Relaxed structures from a DFT study of gaseous AlMe(OMe); name: methoxo(methyl)aluminium

They can include metastable forms and fragments. An ion may have rearranged or come apart. Learned potentials proposed many of the starting structures.

The neutral form of AlMe(OMe) (1 Al, 2 C, 6 H and 1 O atoms, doublet), relaxed in ωB97X-D3(BJ):
10
pbc="F F F"
Al -0.336 -0.803 -0.543
C 1.302 -0.983 -1.62
H 1.968 -0.141 -1.416
H 1.824 -1.913 -1.376
H 1.074 -1.006 -2.689
C -1.201 0.983 1.56
O -0.325 0.454 0.599
H -2.149 0.433 1.606
H -0.736 0.946 2.551
H -1.423 2.029 1.327

The cation of AlMe(OMe) (1 Al, 2 C, 6 H and 1 O atoms, charge +1, singlet), relaxed in ωB97X-D3(BJ):
10
pbc="F F F"
Al 0.397 -0.195 -0.409
C 1.651 -0.813 -1.704
H 2.287 -1.583 -1.261
H 1.118 -1.232 -2.56
H 2.273 0.021 -2.039
C -1.595 0.785 1.646
O -0.654 0.323 0.676
H -2.479 0.15 1.607
H -1.136 0.73 2.632
H -1.861 1.815 1.412

The anion of AlMe(OMe) (1 Al, 2 C, 6 H and 1 O atoms, charge -1, singlet), relaxed in ωB97X-D3(BJ):
10
pbc="F F F"
Al -0.648 -0.75 -0.741
C 1.207 -0.91 -1.577
H 1.572 0.082 -1.885
H 1.921 -1.3 -0.835
H 1.233 -1.571 -2.454
C -1.081 0.899 1.519
O -0.205 0.39 0.568
H -2.11 0.523 1.393
H -0.76 0.636 2.541
H -1.128 2.001 1.471
